Relaxed structures from a DFT study of EtOH adsorbed on amorphous Al2O3 with 7.2 OH per nm²

They can include metastable forms and reference structures, such as a clean host or a free molecule. Learned potentials proposed many of the starting structures, and made any amorphous part.

A slab (Al36C2H20O62), relaxed in r2SCAN+rVV10 with the first 52 atoms held:
120
Lattice="10.3634 0 0 -0.0736 10.699 0 0 0 33" pbc="T T F"
H 0.559 4.656 5
H 9.607 0.713 5.199
H 5.632 10.403 5.731
O 0.467 5.129 5.829
O 9.748 10.666 5.761
H 9.216 6.821 6.071
O 5.081 10.394 6.52
H 5.85 3.325 6.611
H 1.074 0.032 6.696
O 8.667 6.339 6.703
O 9.895 2.857 6.856
O 7.309 9.059 6.923
O 7.394 1.112 7.008
O 5.21 2.731 7.013
O 2.407 3.369 7.13
Al 9.449 4.684 7.081
Al 1.776 5.05 7.104
O 2.843 6.349 7.106
Al 8.641 10.293 7.097
O 1.708 0.529 7.281
Al 1.059 2.227 7.485
Al 5.694 1.061 7.626
O 7.882 4.029 7.639
O 9.609 8.793 7.656
Al 5.698 9.097 7.78
Al 8.473 2.212 7.85
Al 8.071 7.673 7.858
O 3.776 9.044 8.201
Al 3.864 3.176 8.336
O 0.419 4.942 8.326
O 9.387 0.712 8.424
Al 3.141 7.388 8.432
O 4.031 1.361 8.509
O 6.329 7.542 8.528
Al 2.936 10.63 8.5
O 5.972 10.427 8.972
Al 6.879 4.149 9.114
O 0.801 2.328 9.245
O 5.134 4.168 9.174
Al 10.305 8.272 9.16
O 1.593 7.613 9.329
O 9.011 7.104 9.36
O 7.605 2.534 9.503
O 2.728 4.054 9.619
Al 0.226 0.58 9.739
O 4.096 6.629 9.674
Al 0.954 4.024 9.782
O 1.936 10.629 9.955
O 7.274 5.504 10.122
Al 5.875 6.843 10.183
O 9.971 9.604 10.252
Al 4.009 4.947 10.604
Al 5.895 10.12 10.642
Al 8.886 5.941 10.72
O 10.046 4.546 10.953
Al 8.024 1.82 11.087
Al 1.991 7.265 11.078
O 9.749 1.327 11.212
O 6.375 8.446 11.196
O 4.394 10.533 11.498
O 6.889 0.56 11.582
O 2.481 5.649 11.568
O 5.237 5.971 11.615
O 0.265 7.42 11.652
Al 2.558 10.396 11.684
O 4.523 3.558 11.754
Al 10.101 9.124 11.898
O 2.742 8.531 12.055
O 7.665 3.126 12.193
O 2.313 1.431 12.324
O 8.602 5.937 12.54
O 0.888 10.226 12.53
Al 0.409 1.206 12.706
Al 3.503 2.591 12.829
Al 6.026 3.338 12.765
Al 9.615 4.363 12.814
Al 7.069 8.48 12.875
Al 5.359 0.234 13.034
O 8.816 8.64 12.964
O 0.286 2.914 13.348
Al 2.267 5.348 13.308
Al 5.146 6.137 13.314
Al 9.955 7.014 13.43
O 5.083 1.911 13.493
O 0.547 5.493 13.527
H 1.219 3.256 13.654
O 2.637 3.737 13.805
O 6.484 7.148 13.842
O 6.621 9.977 13.789
O 9.418 0.908 13.925
O 6.016 4.693 13.909
O 3.502 6.563 13.879
Al 2.853 8.33 13.921
O 3.893 9.982 13.902
O 0.991 8.033 14.141
Al 7.616 5.626 14.343
O 8.662 4.132 14.379
Al 8.056 10.639 14.628
Al 9.188 2.503 14.864
H 3.88 10.091 14.868
O 8.932 6.801 14.953
H 0.801 8.411 15.007
H 8.669 7.669 15.321
O 7.626 1.544 15.355
O 3.001 8.622 15.686
O 8.493 9.437 15.818
H 6.999 1.754 16.044
H 6.036 5.056 16.108
O 6.911 5.461 16.178
O 10.127 2.442 16.307
H 2.819 7.897 16.282
H 5.997 8.024 16.267
H 0.382 3.147 16.495
H 9.069 9.733 16.525
H 7.966 6.816 17.246
H 4.897 6.995 17.197
C 5.892 7.447 17.185
C 6.965 6.394 17.293
H 5.959 8.13 18.034
H 6.879 5.804 18.208

A slab (Al36C2H20O62), relaxed in r2SCAN+rVV10 with the first 52 atoms held:
120
Lattice="10.3634 0 0 -0.0736 10.699 0 0 0 33" pbc="T T F"
H 0.559 4.656 5
H 9.607 0.713 5.199
H 5.632 10.403 5.731
O 0.467 5.129 5.829
O 9.748 10.666 5.761
H 9.216 6.821 6.071
O 5.081 10.394 6.52
H 5.85 3.325 6.611
H 1.074 0.032 6.696
O 8.667 6.339 6.703
O 9.895 2.857 6.856
O 7.309 9.059 6.923
O 7.394 1.112 7.008
O 5.21 2.731 7.013
O 2.407 3.369 7.13
Al 9.449 4.684 7.081
Al 1.776 5.05 7.104
O 2.843 6.349 7.106
Al 8.641 10.293 7.097
O 1.708 0.529 7.281
Al 1.059 2.227 7.485
Al 5.694 1.061 7.626
O 7.882 4.029 7.639
O 9.609 8.793 7.656
Al 5.698 9.097 7.78
Al 8.473 2.212 7.85
Al 8.071 7.673 7.858
O 3.776 9.044 8.201
Al 3.864 3.176 8.336
O 0.419 4.942 8.326
O 9.387 0.712 8.424
Al 3.141 7.388 8.432
O 4.031 1.361 8.509
O 6.329 7.542 8.528
Al 2.936 10.63 8.5
O 5.972 10.427 8.972
Al 6.879 4.149 9.114
O 0.801 2.328 9.245
O 5.134 4.168 9.174
Al 10.305 8.272 9.16
O 1.593 7.613 9.329
O 9.011 7.104 9.36
O 7.605 2.534 9.503
O 2.728 4.054 9.619
Al 0.226 0.58 9.739
O 4.096 6.629 9.674
Al 0.954 4.024 9.782
O 1.936 10.629 9.955
O 7.274 5.504 10.122
Al 5.875 6.843 10.183
O 9.971 9.604 10.252
Al 4.009 4.947 10.604
Al 5.895 10.121 10.643
Al 8.885 5.941 10.721
O 10.045 4.545 10.953
Al 8.028 1.82 11.086
Al 1.993 7.264 11.079
O 9.751 1.324 11.214
O 6.376 8.447 11.201
O 4.393 10.533 11.5
O 6.887 0.567 11.578
O 2.479 5.645 11.565
O 5.235 5.971 11.611
O 0.268 7.42 11.654
Al 2.557 10.394 11.686
O 4.525 3.555 11.753
Al 10.099 9.122 11.898
O 2.745 8.53 12.057
O 7.678 3.127 12.195
O 2.314 1.427 12.331
O 8.6 5.937 12.541
O 0.887 10.222 12.531
Al 0.406 1.202 12.713
Al 3.506 2.589 12.829
Al 6.032 3.338 12.76
Al 9.608 4.36 12.814
Al 7.069 8.481 12.882
Al 5.356 0.234 13.036
O 8.817 8.632 12.966
Al 2.266 5.343 13.305
Al 5.146 6.133 13.309
O 0.282 2.913 13.35
Al 9.96 7.012 13.432
O 5.089 1.912 13.497
O 0.547 5.489 13.525
H 1.214 3.254 13.652
O 2.64 3.734 13.807
O 6.479 7.149 13.849
O 6.623 9.983 13.786
O 9.421 0.906 13.937
O 6.027 4.698 13.89
O 3.502 6.553 13.87
Al 2.864 8.322 13.924
O 3.893 9.981 13.909
O 1.003 8.031 14.151
Al 7.598 5.618 14.331
O 8.662 4.137 14.389
Al 8.049 10.647 14.638
Al 9.19 2.507 14.871
H 3.898 10.079 14.875
O 8.941 6.8 14.956
H 0.804 8.403 15.017
H 8.666 7.674 15.31
O 7.632 1.554 15.363
O 3.058 8.575 15.689
O 8.486 9.432 15.812
H 6.911 1.827 15.93
H 4.625 4.394 15.962
H 5.381 6.802 16.124
O 7.042 5.554 16.237
O 10.135 2.459 16.31
H 2.861 7.844 16.274
H 0.48 3.089 16.432
H 9.03 9.724 16.546
H 7.777 5.955 16.715
C 5.768 6.024 16.786
C 4.817 4.863 16.926
H 3.866 5.224 17.323
H 5.214 4.117 17.616
H 5.986 6.481 17.752

A slab (Al36C2H20O62), relaxed in r2SCAN+rVV10 with the first 52 atoms held:
120
Lattice="10.3634 0 0 -0.0736 10.699 0 0 0 33" pbc="T T F"
H 0.559 4.656 5
H 9.607 0.713 5.199
H 5.632 10.403 5.731
O 0.467 5.129 5.829
O 9.748 10.666 5.761
H 9.216 6.821 6.071
O 5.081 10.394 6.52
H 5.85 3.325 6.611
H 1.074 0.032 6.696
O 8.667 6.339 6.703
O 9.895 2.857 6.856
O 7.309 9.059 6.923
O 7.394 1.112 7.008
O 5.21 2.731 7.013
O 2.407 3.369 7.13
Al 9.449 4.684 7.081
Al 1.776 5.05 7.104
O 2.843 6.349 7.106
Al 8.641 10.293 7.097
O 1.708 0.529 7.281
Al 1.059 2.227 7.485
Al 5.694 1.061 7.626
O 7.882 4.029 7.639
O 9.609 8.793 7.656
Al 5.698 9.097 7.78
Al 8.473 2.212 7.85
Al 8.071 7.673 7.858
O 3.776 9.044 8.201
Al 3.864 3.176 8.336
O 0.419 4.942 8.326
O 9.387 0.712 8.424
Al 3.141 7.388 8.432
O 4.031 1.361 8.509
O 6.329 7.542 8.528
Al 2.936 10.63 8.5
O 5.972 10.427 8.972
Al 6.879 4.149 9.114
O 0.801 2.328 9.245
O 5.134 4.168 9.174
Al 10.305 8.272 9.16
O 1.593 7.613 9.329
O 9.011 7.104 9.36
O 7.605 2.534 9.503
O 2.728 4.054 9.619
Al 0.226 0.58 9.739
O 4.096 6.629 9.674
Al 0.954 4.024 9.782
O 1.936 10.629 9.955
O 7.274 5.504 10.122
Al 5.875 6.843 10.183
O 9.971 9.604 10.252
Al 4.009 4.947 10.604
Al 5.898 10.12 10.643
Al 8.885 5.94 10.718
O 10.044 4.542 10.951
Al 8.03 1.818 11.084
Al 1.994 7.263 11.077
O 9.754 1.322 11.22
O 6.374 8.444 11.2
O 4.395 10.535 11.497
O 6.893 0.563 11.577
O 2.478 5.646 11.565
O 5.233 5.976 11.617
O 0.269 7.423 11.653
Al 2.56 10.393 11.682
O 4.527 3.557 11.756
Al 10.098 9.125 11.896
O 2.749 8.529 12.049
O 7.683 3.122 12.197
O 2.316 1.427 12.331
O 8.599 5.937 12.533
O 0.893 10.218 12.526
Al 0.415 1.196 12.716
Al 3.507 2.589 12.83
Al 6.036 3.339 12.762
Al 9.607 4.359 12.809
Al 7.067 8.473 12.881
Al 5.351 0.23 13.036
O 8.813 8.639 12.957
Al 2.262 5.347 13.306
Al 5.146 6.124 13.322
O 0.276 2.904 13.368
Al 9.961 7.013 13.422
O 5.09 1.911 13.497
O 0.541 5.484 13.519
H 1.221 3.256 13.654
O 2.619 3.729 13.796
O 6.615 9.975 13.782
O 6.037 4.696 13.891
O 3.501 6.553 13.874
O 6.482 7.144 13.862
Al 2.858 8.321 13.914
O 3.889 9.982 13.903
O 9.446 0.884 13.958
O 1.006 8.023 14.139
Al 7.605 5.627 14.332
O 8.659 4.137 14.381
Al 8.043 10.639 14.631
Al 9.184 2.499 14.847
O 8.942 6.811 14.934
H 3.895 10.05 14.874
H 0.872 8.271 15.062
O 7.61 1.561 15.313
H 8.672 7.676 15.311
O 3.007 8.589 15.685
H 6.819 1.864 15.757
O 8.446 9.433 15.825
H 5.65 7.501 16.15
H 3.075 7.82 16.249
O 7.229 5.288 16.283
O 10.009 2.547 16.363
H 0.464 3.035 16.444
H 8.04 4.8 16.499
H 9.034 9.712 16.529
H 4.865 6.166 17.023
C 5.649 6.925 17.074
C 6.989 6.283 17.318
H 7.794 7.021 17.291
H 5.421 7.609 17.892
H 7.015 5.757 18.274

A slab (Al36C2H20O62), relaxed in r2SCAN+rVV10 with the first 52 atoms held:
120
Lattice="10.3634 0 0 -0.0736 10.699 0 0 0 33" pbc="T T F"
H 0.559 4.656 5
H 9.607 0.713 5.199
H 5.632 10.403 5.731
O 0.467 5.129 5.829
O 9.748 10.666 5.761
H 9.216 6.821 6.071
O 5.081 10.394 6.52
H 5.85 3.325 6.611
H 1.074 0.032 6.696
O 8.667 6.339 6.703
O 9.895 2.857 6.856
O 7.309 9.059 6.923
O 7.394 1.112 7.008
O 5.21 2.731 7.013
O 2.407 3.369 7.13
Al 9.449 4.684 7.081
Al 1.776 5.05 7.104
O 2.843 6.349 7.106
Al 8.641 10.293 7.097
O 1.708 0.529 7.281
Al 1.059 2.227 7.485
Al 5.694 1.061 7.626
O 7.882 4.029 7.639
O 9.609 8.793 7.656
Al 5.698 9.097 7.78
Al 8.473 2.212 7.85
Al 8.071 7.673 7.858
O 3.776 9.044 8.201
Al 3.864 3.176 8.336
O 0.419 4.942 8.326
O 9.387 0.712 8.424
Al 3.141 7.388 8.432
O 4.031 1.361 8.509
O 6.329 7.542 8.528
Al 2.936 10.63 8.5
O 5.972 10.427 8.972
Al 6.879 4.149 9.114
O 0.801 2.328 9.245
O 5.134 4.168 9.174
Al 10.305 8.272 9.16
O 1.593 7.613 9.329
O 9.011 7.104 9.36
O 7.605 2.534 9.503
O 2.728 4.054 9.619
Al 0.226 0.58 9.739
O 4.096 6.629 9.674
Al 0.954 4.024 9.782
O 1.936 10.629 9.955
O 7.274 5.504 10.122
Al 5.875 6.843 10.183
O 9.971 9.604 10.252
Al 4.009 4.947 10.604
Al 8.885 5.936 10.698
Al 5.94 10.133 10.652
O 10.054 4.558 10.958
Al 8.047 1.812 11.072
Al 1.97 7.268 11.084
O 9.778 1.357 11.193
O 6.362 8.424 11.178
O 7.063 0.465 11.53
O 4.43 10.528 11.506
O 2.451 5.644 11.559
O 5.231 5.959 11.62
O 0.246 7.449 11.697
Al 2.568 10.383 11.733
O 4.497 3.57 11.781
Al 10.057 9.153 11.903
O 2.745 8.502 12.069
O 7.621 3.096 12.189
O 2.283 1.46 12.27
O 8.605 5.937 12.515
O 0.875 10.223 12.532
Al 0.417 1.213 12.675
Al 3.458 2.6 12.831
Al 5.998 3.314 12.774
Al 9.678 4.38 12.809
Al 7.013 8.502 12.853
O 8.766 8.684 12.992
Al 5.155 0.191 13.138
O 0.281 2.916 13.333
Al 2.252 5.358 13.301
Al 5.11 6.123 13.323
O 5.036 1.903 13.502
O 0.538 5.531 13.549
Al 9.95 7.057 13.479
H 1.237 3.256 13.665
O 2.578 3.739 13.8
O 6.471 7.133 13.798
O 6.473 9.967 13.775
O 3.494 10.177 13.791
O 9.395 0.888 13.873
O 6.039 4.697 13.918
O 3.473 6.549 13.872
Al 2.815 8.343 13.949
Al 7.628 5.625 14.085
O 0.963 8.068 14.226
O 8.657 4.136 14.355
Al 7.999 10.618 14.539
H 3.048 10.685 14.52
Al 9.161 2.476 14.771
O 8.831 6.746 14.944
H 0.762 8.454 15.087
O 7.608 1.532 15.298
H 8.534 7.595 15.334
O 2.303 1.021 15.598
H 1.413 1.431 15.709
O 3.183 8.556 15.664
O 8.449 9.408 15.714
H 6.823 1.798 15.778
O 10.282 2.362 16.112
H 4.742 0.068 16.24
H 3.199 7.752 16.184
H 4.701 1.859 16.255
H 0.201 3.186 16.512
H 8.621 9.685 16.615
C 4.394 0.951 16.782
C 2.886 0.924 16.904
H 2.493 10.688 17.376
H 2.533 1.765 17.508
H 4.851 0.936 17.773
